Relaxed surfaces of PrRu2Si2 (Fddd)

Miller indices refer to the conventional cell with roughly a = 6.2 Å, b = 9.9 Å, c = 12.2 Å. A slab's termination, or an adsorbate's site, needn't be the most stable one. Unless it was free, the lattice is the bulk crystal's, which may come from another functional.

A (111) slab (6 Pr, 12 Ru and 12 Si atoms), relaxed in r2SCAN:
30
Lattice="5.8549 0 0 -1.4444 6.7833 0 0 0 28.4453" pbc="T T F"
Pr 4.347 1.641 8.117
Si 3.061 4.69 8.167
Ru 1.518 3.049 8.512
Si 1.566 0.878 9.193
Ru 1.475 5.812 9.508
Ru 4.421 5.915 9.541
Si -0.094 4.077 9.859
Ru -0.035 1.909 10.68
Si 4.281 0.132 10.992
Pr 2.894 3.46 11.256
Pr 0 6.367 12.453
Si 0.072 2.869 12.788
Ru 4.355 1.125 13.084
Si 3.016 5.768 13.936
Ru 4.345 3.896 14.204
Ru 1.432 4.036 14.241
Si 2.761 2.164 14.51
Ru 2.868 0.023 15.361
Si -0.149 5.063 15.657
Pr -0.077 1.564 15.992
Pr 2.884 4.472 17.189
Si 2.941 1.017 17.454
Ru -0.042 6.023 17.765
Si 0.017 3.855 18.586
Ru 1.357 2.017 18.905
Ru 4.303 2.119 18.937
Si 5.656 0.271 19.253
Ru 4.26 4.882 19.933
Si 2.717 3.241 20.278
Pr 1.431 6.291 20.329

A (101) slab (8 Pr, 16 Ru and 16 Si atoms), relaxed in r2SCAN:
40
Lattice="6.9354 0 0 0 10.1632 0 0 0 24.732" pbc="T T F"
Ru 6.065 1.279 7.893
Ru 2.597 8.884 7.893
Si 3.947 0.56 8.395
Si 0.48 9.603 8.395
Si 0.384 3.1 8.482
Si 3.852 7.063 8.482
Pr 4.026 3.632 8.64
Pr 0.559 6.531 8.64
Ru 1.847 1.304 9.032
Ru 5.315 8.859 9.032
Ru 1.404 3.835 10.418
Ru 4.871 6.328 10.418
Pr 6.222 1.256 10.949
Pr 2.754 8.907 10.949
Si 2.702 1.97 11.065
Si 6.231 4.507 11.087
Si 2.764 5.656 11.087
Si 6.169 8.193 11.065
Ru 4.109 3.797 11.674
Ru 0.641 6.367 11.674
Ru 3.665 1.285 13.058
Ru 0.198 8.878 13.058
Si 1.543 0.574 13.645
Si 5.01 9.589 13.645
Si 5.072 3.111 13.667
Si 1.605 7.052 13.667
Pr 1.552 3.825 13.783
Pr 5.02 6.338 13.783
Ru 6.37 1.246 14.314
Ru 2.903 8.917 14.314
Ru 5.927 3.778 15.7
Ru 2.459 6.386 15.7
Pr 3.747 1.449 16.092
Pr 0.28 8.714 16.092
Si 0.454 1.981 16.25
Si 3.827 4.522 16.337
Si 0.359 5.641 16.337
Si 3.922 8.182 16.25
Ru 1.709 3.803 16.839
Ru 5.176 6.361 16.839

A (110) slab (10 Pr, 20 Ru and 20 Si atoms), relaxed in r2SCAN:
50
Lattice="5.8549 0 0 0 12.5926 0 0 0 27.4845" pbc="T T F"
Si 1.607 1.623 7.871
Si 4.535 10.97 7.871
Ru 0.029 0.052 8.666
Ru 2.956 12.54 8.666
Ru 0.056 3.022 8.78
Ru 2.983 9.57 8.78
Pr 2.861 4.509 8.954
Pr 5.788 8.084 8.954
Si 4.309 1.519 9.631
Si 1.382 11.073 9.631
Si 0.073 4.774 10.243
Si 3.001 7.819 10.243
Pr 1.422 1.573 11.144
Pr 4.35 11.02 11.144
Ru 4.325 3.235 11.212
Ru 4.364 6.228 11.246
Ru 1.436 6.364 11.246
Ru 1.398 9.357 11.212
Si 2.767 4.73 12.179
Si 5.694 7.862 12.179
Si 4.439 1.539 12.785
Si 1.512 11.054 12.785
Ru 2.87 0.063 13.742
Ru 2.87 3.036 13.742
Pr 5.797 4.689 13.742
Pr 2.87 7.903 13.742
Ru 5.797 9.556 13.742
Ru 5.797 12.53 13.742
Si 1.3 1.539 14.7
Si 4.228 11.054 14.7
Si 2.973 4.73 15.306
Si 0.045 7.862 15.306
Ru 1.376 6.228 16.239
Ru 4.303 6.364 16.239
Pr 4.317 1.573 16.34
Ru 1.414 3.235 16.272
Ru 4.341 9.357 16.272
Pr 1.389 11.02 16.34
Si 5.666 4.774 17.241
Si 2.738 7.819 17.241
Si 1.43 1.519 17.853
Si 4.357 11.073 17.853
Pr 2.878 4.509 18.531
Pr 5.806 8.084 18.531
Ru 5.684 3.022 18.704
Ru 2.756 9.57 18.704
Ru 5.711 0.052 18.818
Ru 2.783 12.54 18.818
Si 4.132 1.623 19.613
Si 1.205 10.97 19.613

A (100) slab (8 Pr, 16 Ru and 16 Si atoms), relaxed in r2SCAN:
40
Lattice="8.0911 0 0 -1.7081 7.9087 0 0 0 25.7384" pbc="T T F"
Si 4.155 2.519 7.888
Ru 6.379 3.027 7.879
Ru 4.05 4.882 7.879
Si 6.273 5.389 7.888
Pr 2.023 0 8.106
Pr 6.068 0 9.241
Si 0.024 2.476 9.221
Ru 2.325 3.008 9.234
Ru 0.012 4.901 9.234
Si 2.313 5.433 9.221
Pr 5.214 3.954 10.51
Ru 0.862 0.908 10.716
Si 3.167 1.478 10.735
Si -0.829 6.431 10.735
Ru 1.475 7.001 10.716
Si 7.211 1.425 12.144
Pr 1.169 3.954 12.08
Si 3.217 6.484 12.144
Ru 4.903 0.939 12.153
Ru 5.526 6.97 12.153
Si 4.072 2.53 13.594
Ru 6.38 3.015 13.585
Ru 4.049 4.893 13.585
Si 6.357 5.379 13.594
Pr 2.023 0 13.659
Si 0.025 2.477 15.003
Ru 2.329 3.046 15.022
Ru 0.008 4.862 15.022
Si 2.313 5.432 15.003
Pr 6.068 0 15.229
Ru 0.866 0.946 16.504
Si 3.167 1.479 16.517
Pr 5.214 3.954 16.497
Si -0.83 6.43 16.517
Ru 1.471 6.963 16.504
Pr 1.169 3.954 17.632
Ru 4.904 0.927 17.859
Si 7.127 1.435 17.85
Si 3.301 6.474 17.85
Ru 5.525 6.981 17.859
